Relaxed structures from a DFT study of one Ni atom on free-standing monolayer h-BN with a four-atom hole (one N and its three neighbours) whose 6 rim atoms each carry one H

They can include metastable forms and reference structures, such as a clean host or a free molecule. Learned potentials proposed many of the starting structures, and made any amorphous part.

A slab (B33H6N35Ni, net moment 2 μB), relaxed in r2SCAN+rVV10:
75
Lattice="14.9964 0 0 -7.4982 12.9873 0 0 0 14" pbc="T T F"
H 1.31 1.381 5.604
H 13.739 1.268 5.974
N 1.26 2.24 6.143
N -1.256 2.268 6.105
B -0.015 2.948 6.2
B 2.553 2.921 6.337
N 0.017 4.357 6.438
N 3.771 2.168 6.461
B 5.029 2.89 6.544
B 12.504 2.898 6.477
N 2.53 4.346 6.466
B -1.239 5.066 6.545
B 1.273 5.067 6.491
N -2.458 12.984 6.54
N 7.53 0 6.588
B 3.777 0.7 6.595
B 6.282 0.721 6.553
N 6.277 2.168 6.581
N -2.483 4.339 6.581
N 5.027 4.334 6.606
B 3.783 5.062 6.59
N -1.229 6.5 6.622
N 1.274 6.497 6.587
B 0.021 7.218 6.614
N 0.025 8.656 6.635
B -1.224 9.378 6.643
N -1.214 10.818 6.608
B -2.459 11.539 6.618
B 0.029 11.543 6.612
B 8.776 0.72 6.673
N 8.778 2.165 6.693
N 11.288 2.153 6.725
B 7.528 2.889 6.661
B 10.032 2.881 6.714
N 7.524 4.332 6.72
N 10.022 4.329 6.719
B 6.277 5.056 6.722
B 11.267 5.056 6.701
N 3.775 6.496 6.686
B -2.478 7.217 6.696
B 2.524 7.216 6.667
N -2.471 8.654 6.694
N 2.517 8.651 6.732
B -3.719 9.374 6.75
B 1.272 9.377 6.677
N -3.693 10.809 6.706
N 1.272 10.818 6.675
H 7.997 11.323 6.669
B 8.772 5.055 6.764
N -3.726 6.495 6.759
N 6.272 6.495 6.842
N 8.768 6.498 6.847
B 5.021 7.216 6.825
B 10.022 7.217 6.836
N -6.151 10.797 6.782
B -4.933 11.544 6.775
B 2.512 11.539 6.808
N -4.922 12.964 6.83
N 2.518 12.983 6.788
B 7.519 7.228 6.924
N -4.97 8.654 6.861
B 3.757 9.368 6.897
B 8.773 9.382 6.915
B 11.26 0.715 6.956
N 5.007 8.647 6.968
N 3.738 10.805 6.973
N 7.512 8.671 7.069
B 6.24 9.361 7.232
B 4.938 11.51 7.345
N 4.908 12.944 7.365
N 6.113 10.738 7.624
H 13.24 0.435 7.682
Ni 1.338 0.986 7.792
H 6.902 11.216 8.027
H -0.001 0.597 8.396
